Relaxed structures from a DFT study of SiO adsorbed on Si-terminated TaSi2(10-12)

They can include metastable forms and reference structures, such as a clean host or a free molecule. Learned potentials proposed many of the starting structures, and made any amorphous part.

A slab (OSi61Ta27), relaxed in rev-vdW-DF2 with the first 45 atoms held:
89
Lattice="14.3049 0 0 -4.6427 10.6756 0 0 0 22.5" pbc="T T F"
Si 10.787 1.638 6
Si 6.519 2.264 6.038
Si -0.298 5.197 6
Si 9.74 5.822 6.038
Si 2.923 8.755 6
Si -1.344 9.381 6.038
Si 13.721 0.529 6.488
Si 2.636 4.087 6.488
Si 5.857 7.646 6.488
Ta 8.317 0.564 6.88
Si 4.068 1.101 6.86
Ta 11.538 4.123 6.88
Si 7.289 4.66 6.86
Ta 0.454 7.681 6.88
Si 10.509 8.218 6.86
Ta 0.257 3.004 7.31
Ta 3.478 6.563 7.31
Ta 6.698 10.121 7.31
Ta 1.67 0.107 7.74
Ta 4.891 3.665 7.74
Ta 8.112 7.224 7.74
Si 9.069 3.049 7.759
Si -2.015 6.607 7.759
Si 1.205 10.166 7.759
Si 12.182 1.921 8.132
Si 1.098 5.48 8.132
Si 4.319 9.038 8.132
Si 6.761 2.045 8.581
Si 2.493 2.671 8.62
Si 9.981 5.604 8.581
Si 5.714 6.229 8.62
Si -1.103 9.162 8.581
Si 8.935 9.788 8.62
Si 9.695 0.936 9.069
Si -1.389 4.494 9.069
Si 1.831 8.053 9.069
Si 0.042 1.508 9.442
Si 3.263 5.067 9.442
Si 6.483 8.625 9.442
Ta 4.291 0.971 9.461
Ta 7.512 4.53 9.461
Ta 10.733 8.088 9.461
Ta 10.536 3.411 9.891
Ta -0.548 6.97 9.891
Ta 2.672 10.528 9.891
Ta 11.951 0.512 10.326
Si 5.069 3.455 10.302
Ta 0.864 4.063 10.321
Si 8.254 7.005 10.304
Ta 4.08 7.629 10.291
Si -2.809 10.555 10.344
Si 8.178 2.321 10.694
Si 11.415 5.876 10.686
Si 0.331 9.429 10.677
Si 2.759 2.498 11.178
Si 12.789 3.057 11.177
Si 1.681 6.65 11.182
Si 9.227 9.586 11.16
Si 4.909 10.186 11.165
Si 5.925 6.027 11.252
Si 5.645 1.354 11.718
Si 8.866 4.907 11.717
Si -2.229 8.475 11.714
Ta 3.511 5.004 12.009
Ta 6.745 8.528 12.043
Ta 0.337 1.381 12.075
Si 10.355 1.961 12.165
Si -0.711 5.496 12.208
Si 2.53 9.051 12.207
Ta 3.312 0.282 12.401
Ta 6.545 3.79 12.381
Ta 9.746 7.291 12.363
Ta 7.903 0.924 12.844
Ta 11.14 4.456 12.819
Ta 0.037 8.058 12.839
Si 4.365 7.445 12.927
Si 12.145 0.311 12.996
Si 1.138 3.895 12.968
Si 4.203 2.765 13.229
Si 7.34 6.183 13.255
Si 12.766 2.656 13.607
Si 8.866 3.314 13.625
Si 1.711 6.261 13.601
Si -2.223 6.855 13.621
Si 9.216 9.441 13.565
Si 5.003 9.881 13.582
Si 0.999 10.435 13.626
O 1.682 0.695 13.684
Si 2.165 2.169 14.479

A slab (OSi61Ta27), relaxed in rev-vdW-DF2 with the first 45 atoms held:
89
Lattice="14.3049 0 0 -4.6427 10.6756 0 0 0 22.5" pbc="T T F"
Si 10.787 1.638 6
Si 6.519 2.264 6.038
Si -0.298 5.197 6
Si 9.74 5.822 6.038
Si 2.923 8.755 6
Si -1.344 9.381 6.038
Si 13.721 0.529 6.488
Si 2.636 4.087 6.488
Si 5.857 7.646 6.488
Ta 8.317 0.564 6.88
Si 4.068 1.101 6.86
Ta 11.538 4.123 6.88
Si 7.289 4.66 6.86
Ta 0.454 7.681 6.88
Si 10.509 8.218 6.86
Ta 0.257 3.004 7.31
Ta 3.478 6.563 7.31
Ta 6.698 10.121 7.31
Ta 1.67 0.107 7.74
Ta 4.891 3.665 7.74
Ta 8.112 7.224 7.74
Si 9.069 3.049 7.759
Si -2.015 6.607 7.759
Si 1.205 10.166 7.759
Si 12.182 1.921 8.132
Si 1.098 5.48 8.132
Si 4.319 9.038 8.132
Si 6.761 2.045 8.581
Si 2.493 2.671 8.62
Si 9.981 5.604 8.581
Si 5.714 6.229 8.62
Si -1.103 9.162 8.581
Si 8.935 9.788 8.62
Si 9.695 0.936 9.069
Si -1.389 4.494 9.069
Si 1.831 8.053 9.069
Si 0.042 1.508 9.442
Si 3.263 5.067 9.442
Si 6.483 8.625 9.442
Ta 4.291 0.971 9.461
Ta 7.512 4.53 9.461
Ta 10.733 8.088 9.461
Ta 10.536 3.411 9.891
Ta -0.548 6.97 9.891
Ta 2.672 10.528 9.891
Ta 11.942 0.519 10.303
Si 5.053 3.435 10.313
Ta 0.859 4.073 10.3
Si 8.267 7.003 10.313
Ta 4.087 7.63 10.301
Si -2.832 10.563 10.307
Si 8.171 2.324 10.706
Si 11.405 5.878 10.71
Si 0.306 9.444 10.697
Si 1.702 6.619 11.149
Si 12.772 3.076 11.184
Si 9.146 9.586 11.242
Si 4.911 10.198 11.173
Si 2.693 2.47 11.256
Si 5.93 6.019 11.257
Si -2.198 8.476 11.648
Si 5.635 1.348 11.733
Si 8.87 4.927 11.72
Ta 0.289 1.404 12.017
Ta 3.519 4.963 12.019
Ta 6.731 8.528 12.023
Si 10.389 1.921 12.213
Si -0.693 5.482 12.215
Si 2.521 9.036 12.176
Ta 3.298 0.225 12.385
Ta 6.54 3.789 12.39
Ta 9.752 7.38 12.405
Ta 11.132 4.445 12.848
Ta 0.055 8.014 12.837
Ta 7.9 0.904 12.85
Si 1.138 3.809 12.944
Si 4.346 7.394 12.939
Si 12.208 0.249 12.95
Si 4.157 2.665 13.239
Si 7.365 6.23 13.246
Si -3.689 9.809 13.26
Si 12.737 2.598 13.588
Si 8.861 3.319 13.627
Si 1.786 6.244 13.551
Si -2.312 6.843 13.588
Si 4.917 9.776 13.578
Si 1.022 10.383 13.715
O -1.264 7.825 14.588
Si -1.153 9.612 14.817

A slab (OSi61Ta27), relaxed in rev-vdW-DF2 with the first 45 atoms held:
89
Lattice="14.3049 0 0 -4.6427 10.6756 0 0 0 22.5" pbc="T T F"
Si 10.787 1.638 6
Si 6.519 2.264 6.038
Si -0.298 5.197 6
Si 9.74 5.822 6.038
Si 2.923 8.755 6
Si -1.344 9.381 6.038
Si 13.721 0.529 6.488
Si 2.636 4.087 6.488
Si 5.857 7.646 6.488
Ta 8.317 0.564 6.88
Si 4.068 1.101 6.86
Ta 11.538 4.123 6.88
Si 7.289 4.66 6.86
Ta 0.454 7.681 6.88
Si 10.509 8.218 6.86
Ta 0.257 3.004 7.31
Ta 3.478 6.563 7.31
Ta 6.698 10.121 7.31
Ta 1.67 0.107 7.74
Ta 4.891 3.665 7.74
Ta 8.112 7.224 7.74
Si 9.069 3.049 7.759
Si -2.015 6.607 7.759
Si 1.205 10.166 7.759
Si 12.182 1.921 8.132
Si 1.098 5.48 8.132
Si 4.319 9.038 8.132
Si 6.761 2.045 8.581
Si 2.493 2.671 8.62
Si 9.981 5.604 8.581
Si 5.714 6.229 8.62
Si -1.103 9.162 8.581
Si 8.935 9.788 8.62
Si 9.695 0.936 9.069
Si -1.389 4.494 9.069
Si 1.831 8.053 9.069
Si 0.042 1.508 9.442
Si 3.263 5.067 9.442
Si 6.483 8.625 9.442
Ta 4.291 0.971 9.461
Ta 7.512 4.53 9.461
Ta 10.733 8.088 9.461
Ta 10.536 3.411 9.891
Ta -0.548 6.97 9.891
Ta 2.672 10.528 9.891
Ta 11.948 0.524 10.297
Si 5.054 3.435 10.313
Si 8.259 6.997 10.311
Ta 4.084 7.629 10.32
Si -2.822 10.553 10.318
Ta 0.873 4.081 10.372
Si 8.175 2.329 10.693
Si 11.375 5.89 10.699
Si 0.309 9.437 10.701
Si 2.762 2.407 11.149
Si 4.92 10.183 11.133
Si 12.797 3.109 11.206
Si 5.931 6.005 11.245
Si 1.707 6.676 11.183
Si 9.122 9.565 11.247
Si 5.665 1.347 11.676
Si 8.857 4.919 11.718
Si -2.233 8.479 11.721
Ta 0.269 1.391 12.039
Ta 3.519 4.953 12.013
Ta 6.687 8.514 12.044
Si 2.533 9.049 12.092
Si 10.405 1.938 12.203
Si -0.766 5.482 12.153
Ta 3.337 0.214 12.404
Ta 6.535 3.782 12.397
Ta 9.747 7.348 12.383
Ta 7.907 0.932 12.831
Si 12.197 0.282 12.929
Ta 11.11 4.473 12.852
Ta 0.037 8.035 12.85
Si 4.328 7.381 12.991
Si 1.547 3.405 13.124
Si 7.357 6.214 13.246
Si -3.739 9.773 13.243
Si 4.121 2.66 13.26
Si 1.346 5.717 13.365
Si 5.095 9.996 13.547
Si 12.685 2.607 13.598
Si 8.845 3.324 13.626
Si -2.262 6.872 13.612
Si 1.011 10.463 13.704
O 1.235 6.987 14.529
Si 2.324 8.383 14.539

A slab (OSi61Ta27), relaxed in rev-vdW-DF2 with the first 45 atoms held:
89
Lattice="14.3049 0 0 -4.6427 10.6756 0 0 0 22.5" pbc="T T F"
Si 10.787 1.638 6
Si 6.519 2.264 6.038
Si -0.298 5.197 6
Si 9.74 5.822 6.038
Si 2.923 8.755 6
Si -1.344 9.381 6.038
Si 13.721 0.529 6.488
Si 2.636 4.087 6.488
Si 5.857 7.646 6.488
Ta 8.317 0.564 6.88
Si 4.068 1.101 6.86
Ta 11.538 4.123 6.88
Si 7.289 4.66 6.86
Ta 0.454 7.681 6.88
Si 10.509 8.218 6.86
Ta 0.257 3.004 7.31
Ta 3.478 6.563 7.31
Ta 6.698 10.121 7.31
Ta 1.67 0.107 7.74
Ta 4.891 3.665 7.74
Ta 8.112 7.224 7.74
Si 9.069 3.049 7.759
Si -2.015 6.607 7.759
Si 1.205 10.166 7.759
Si 12.182 1.921 8.132
Si 1.098 5.48 8.132
Si 4.319 9.038 8.132
Si 6.761 2.045 8.581
Si 2.493 2.671 8.62
Si 9.981 5.604 8.581
Si 5.714 6.229 8.62
Si -1.103 9.162 8.581
Si 8.935 9.788 8.62
Si 9.695 0.936 9.069
Si -1.389 4.494 9.069
Si 1.831 8.053 9.069
Si 0.042 1.508 9.442
Si 3.263 5.067 9.442
Si 6.483 8.625 9.442
Ta 4.291 0.971 9.461
Ta 7.512 4.53 9.461
Ta 10.733 8.088 9.461
Ta 10.536 3.411 9.891
Ta -0.548 6.97 9.891
Ta 2.672 10.528 9.891
Ta 11.944 0.515 10.294
Si 5.045 3.456 10.319
Ta 0.873 4.07 10.314
Si 8.271 7.002 10.31
Ta 4.091 7.639 10.302
Si -2.809 10.56 10.319
Si 8.185 2.325 10.689
Si 11.399 5.885 10.695
Si 0.311 9.437 10.702
Si 12.762 3.091 11.164
Si 5.928 6.01 11.242
Si 1.678 6.623 11.213
Si 4.914 10.198 11.159
Si 2.697 2.483 11.35
Si 9.129 9.562 11.251
Si 5.664 1.331 11.683
Si 8.87 4.93 11.712
Si -2.203 8.477 11.734
Ta 0.251 1.389 11.997
Ta 3.512 4.983 11.968
Ta 6.712 8.518 12.034
Si 10.391 1.936 12.197
Si -0.711 5.522 12.239
Si 2.522 9.085 12.185
Ta 3.321 0.224 12.401
Ta 6.564 3.775 12.379
Ta 9.767 7.346 12.389
Ta 7.905 0.937 12.84
Ta 11.125 4.484 12.836
Ta 0.096 8.042 12.846
Si 12.192 0.289 12.929
Si 4.322 7.491 12.929
Si 0.841 3.8 12.969
Si 7.348 6.212 13.248
Si -3.718 9.796 13.225
Si 4.237 2.788 13.352
Si 12.77 2.649 13.575
Si 8.871 3.334 13.621
Si 4.979 9.88 13.577
Si 0.998 10.449 13.64
Si -2.207 6.888 13.651
Si 2.138 6.629 13.838
Si 2.584 4.122 14.45
O 2.419 5.645 15.201

A slab (OSi61Ta27), relaxed in rev-vdW-DF2 with the first 45 atoms held:
89
Lattice="14.3049 0 0 -4.6427 10.6756 0 0 0 22.5" pbc="T T F"
Si 10.787 1.638 6
Si 6.519 2.264 6.038
Si -0.298 5.197 6
Si 9.74 5.822 6.038
Si 2.923 8.755 6
Si -1.344 9.381 6.038
Si 13.721 0.529 6.488
Si 2.636 4.087 6.488
Si 5.857 7.646 6.488
Ta 8.317 0.564 6.88
Si 4.068 1.101 6.86
Ta 11.538 4.123 6.88
Si 7.289 4.66 6.86
Ta 0.454 7.681 6.88
Si 10.509 8.218 6.86
Ta 0.257 3.004 7.31
Ta 3.478 6.563 7.31
Ta 6.698 10.121 7.31
Ta 1.67 0.107 7.74
Ta 4.891 3.665 7.74
Ta 8.112 7.224 7.74
Si 9.069 3.049 7.759
Si -2.015 6.607 7.759
Si 1.205 10.166 7.759
Si 12.182 1.921 8.132
Si 1.098 5.48 8.132
Si 4.319 9.038 8.132
Si 6.761 2.045 8.581
Si 2.493 2.671 8.62
Si 9.981 5.604 8.581
Si 5.714 6.229 8.62
Si -1.103 9.162 8.581
Si 8.935 9.788 8.62
Si 9.695 0.936 9.069
Si -1.389 4.494 9.069
Si 1.831 8.053 9.069
Si 0.042 1.508 9.442
Si 3.263 5.067 9.442
Si 6.483 8.625 9.442
Ta 4.291 0.971 9.461
Ta 7.512 4.53 9.461
Ta 10.733 8.088 9.461
Ta 10.536 3.411 9.891
Ta -0.548 6.97 9.891
Ta 2.672 10.528 9.891
Ta 11.946 0.507 10.33
Si 5.045 3.441 10.311
Ta 0.868 4.077 10.295
Si 8.25 6.993 10.291
Ta 4.079 7.629 10.293
Si -2.805 10.578 10.358
Si 8.192 2.323 10.696
Si 11.415 5.89 10.695
Si 0.332 9.416 10.678
Si 9.218 9.571 11.135
Si 2.692 2.449 11.247
Si 12.774 3.089 11.182
Si 1.685 6.634 11.163
Si 4.915 10.181 11.165
Si 5.906 6.014 11.253
Si 5.708 1.354 11.686
Si 8.861 4.891 11.713
Si -2.278 8.527 11.797
Ta 0.248 1.395 12.039
Ta 3.491 4.968 12.031
Ta 6.746 8.509 12.046
Si 10.379 1.956 12.191
Si -0.703 5.503 12.221
Si 2.543 9.037 12.211
Ta 3.455 0.241 12.381
Ta 6.545 3.784 12.378
Ta 9.706 7.295 12.358
Ta 11.133 4.476 12.833
Ta 0.024 8.058 12.849
Ta 7.936 0.919 12.851
Si 1.088 3.873 12.922
Si 4.359 7.426 12.936
Si 12.169 0.3 12.991
Si 4.207 2.681 13.193
Si 7.342 6.167 13.238
Si 12.759 2.66 13.611
Si 8.865 3.313 13.631
Si 1.723 6.289 13.58
Si -2.256 6.873 13.628
Si 9.331 9.478 13.618
Si 5.03 9.876 13.579
Si 1.072 10.431 13.636
Si 1.568 0.383 14.009
O -4.009 10.01 14.934
